Orthorhombic Sr6PtAg from first principles

Sr6PtAg was modelled from Ca6PtAg (Amm2; itself a constructed crystal) by replacing Ca by Sr.

Method
The geometry is from r2SCAN (our DFT code, 500 eV cutoff) under symmetry constraints. Values from PBEsol (our DFT code), the machine-learned potential PET-OMat-S and r2SCAN+D3(BJ) (our DFT code) follow a separate relaxation.

Computing times, on virtual CPUs of a shared AMD EPYC server
Method | k-points | One run
r2SCAN (our DFT code) | 4×10×10 | 3.2 min on 2 CPUs
PBEsol (our DFT code) | 4×10×10 | 2.3 min on 1 CPU
r2SCAN+D3(BJ) (our DFT code) | 4×10×10 | 2.1 min on 2 CPUs
PET-OMat-S | n/a | under 1 s on 1 CPU
One run is the wall time to compute the 8-atom cell from scratch, at fixed geometry with those k-points, plus any analysis of its bands, orbitals and charges, which differs between methods.

The density of states is a broadened average over interpolated bands, and can be 20% or more from the value at the Fermi level itself.

Structure
The crystal is orthorhombic, Amm2 (No. 38), with a = 10.442 Å, b = 4.348 Å, c = 14.322 Å. Its sites are Sr 2a (0, 0, 0.9904), 2b (1/2, 0, 0.1584), 4c (0.1724, 0, 0.7320), 4c (0.3096, 0, 0.4357); Ag 2b (1/2, 0, 0.8287); Pt 2a (0, 0, 0.3402).

Properties
Property | r2SCAN | PBEsol | PET-OMat-S | r2SCAN+D3(BJ)
Formation energy (eV/atom) | −0.341 | −0.314 | −0.343 | −0.320
Volume per atom (Å³) | 40.64 | 38.21 | 40.66 | 39.51
Bulk modulus (GPa) | n/a | 20 | 17 | n/a
Density of states at E_F (states/eV per atom) | 0.81 | 0.82 | n/a | 0.82
Shear modulus (GPa) | n/a | 10 | 9 | n/a
Debye temperature from elasticity (K) | n/a | 149 | 138 | n/a
Highest phonon at Γ (cm⁻¹) | 124 | 126 | 120 | n/a

It has no band gap in r2SCAN. Local-orbital LDA in the program SIESTA disagrees on the volume per atom, giving 35.32 Å³.

Stability
At 0 K, r2SCAN finds no imaginary vibration at the zone centre.